Computed properties of La4TeSe3Cl4 (Fmm2)

This crystal was derived from ScSeCl (Pmmn; itself a constructed crystal) by replacing Sc by La, then replacing 25% of the Se by Te in an ordered pattern.

How was it computed?
r2SCAN+D3(BJ): meta-GGA DFT (our DFT code), gave the structure
HSE06+D3(BJ): hybrid DFT (our DFT code), relaxed for itself
rVV10: plane-wave DFT (our DFT code), relaxed for itself

Computing times, on virtual CPUs of a shared AMD EPYC server
Method | k-points | One run
r2SCAN+D3(BJ) (our DFT code) | 4×4×4 | 2.2 min on 1 CPU
rVV10 (our DFT code) | 4×4×4 | 84 s on 1 CPU
r2SCAN (VASP) | 4×4×4 | not given
HSE06+D3(BJ) (our DFT code) | 2×2×2 | 83 s on 1 CPU
One run is the wall time to compute the 12-atom cell from scratch, at fixed geometry with those k-points, plus any analysis of its bands, orbitals and charges, which differs between methods. Semilocal runs correct the energies, forces and stresses of HSE06+D3(BJ) (our DFT code) for a coarse k-mesh, and a single run's time leaves them out.

A machine-learned potential finds that this structure, once disturbed, distorts and gains at least 52 meV per atom. Spin-orbit coupling is left out of the properties listed below, though the crystal holds Te. HSE06+D3(BJ) (our DFT code): In tests on layered crystals, this functional made a layer's own lattice about 1% too small, and put the layers about 3% too close. The HSE06+D3(BJ) k-mesh is coarse, which can put its gap about 0.05 eV off.

Where are the atoms?
data_La4TeSe3Cl4
_symmetry_space_group_name_H-M 'Fmm2'
_symmetry_Int_Tables_number 42
_cell_length_a 8.944
_cell_length_b 11.577
_cell_length_c 15.071
_cell_angle_alpha 90
_cell_angle_beta 90
_cell_angle_gamma 90
loop_
_atom_site_label
_atom_site_fract_x
_atom_site_fract_y
_atom_site_fract_z
Cl1 0 0 0.4614
Cl2 0 0 0.9677
Cl3 0.25 0.25 0.0359
La1 0 0.2369 0.1541
La2 0.2495 0 0.348
Te1 0 0 0.6976
Se1 0 0 0.2162
Se2 0.25 0.25 0.2906

What does the calculation predict?
Property | r2SCAN+D3(BJ) | HSE06+D3(BJ) | rVV10
Band gap (eV) | 2.56 | 2.83 | 2.04
Formation energy (eV/atom) | −2.418 | −2.344 | −2.167
Volume per atom (Å³) | 32.51 | 29.83 | 32.56
Harmonic-mean electron mass (m_e) | 1.721 | n/a | 1.535

In r2SCAN+D3(BJ) the gap is indirect; the valence edge is mainly Se p and Te p; the conduction edge is mainly La d and La f.

What is known of its stability?
At 0 K, r2SCAN+D3(BJ) finds it unstable, with imaginary vibration at the zone centre (down to 38i cm⁻¹).